Relaxed structures from a DFT study of these cases:
- bulk tetragonal (P4mm) BaTiO3; stress-free
- bulk fcc Rh; stress-free
- a shorted capacitor of tetragonal (P4mm) BaTiO3 (001) between Rh(001) electrodes; 17 cation planes thick, ending in BaO, fcc Rh strained to fit the film, abrupt single-domain model

They can include metastable forms, forms that only their symmetry keeps from distorting, and reference structures, such as a clean host or a free molecule. Many lattices were held, and may come from another functional. Learned potentials proposed many of the starting structures, and made any amorphous part.

A periodic stack of film and electrode (9 Ba, 25 O, 10 Rh and 8 Ti atoms), relaxed in r2SCAN+rVV10 with its third lattice vector free:
52
Lattice="3.9652 0 0 0 3.9652 0 0 0 45.397" pbc="T T T"
Ba 0 0 0.114
O 1.983 0 1.979
O 0 1.983 1.979
Ti 1.983 1.983 2.104
O 1.983 1.983 3.931
Ba 0 0 4.089
O 1.983 0 6.034
O 0 1.983 6.034
Ti 1.983 1.983 6.186
O 1.983 1.983 8.011
Ba 0 0 8.157
O 1.983 0 10.106
O 0 1.983 10.106
Ti 1.983 1.983 10.26
O 1.983 1.983 12.086
Ba 0 0 12.231
O 1.983 0 14.181
O 0 1.983 14.181
Ti 1.983 1.983 14.336
O 1.983 1.983 16.161
Ba 0 0 16.307
O 1.983 0 18.258
O 0 1.983 18.258
Ti 1.983 1.983 18.413
O 1.983 1.983 20.238
Ba 0 0 20.383
O 1.983 0 22.335
O 0 1.983 22.335
Ti 1.983 1.983 22.489
O 1.983 1.983 24.315
Ba 0 0 24.46
O 1.983 0 26.413
O 0 1.983 26.413
Ti 1.983 1.983 26.567
O 1.983 1.983 28.389
Ba 0 0 28.54
O 1.983 0 30.517
O 0 1.983 30.517
Ti 1.983 1.983 30.664
O 1.983 1.983 32.457
Ba 0 0 32.622
Rh 1.983 1.983 35.696
Rh 0 0 35.77
Rh 1.983 0 37.443
Rh 0 1.983 37.443
Rh 0 0 39.276
Rh 1.983 1.983 39.301
Rh 1.983 0 41.125
Rh 0 1.983 41.125
Rh 0 0 42.731
Rh 1.983 1.983 43.05
O 1.983 1.983 45.128
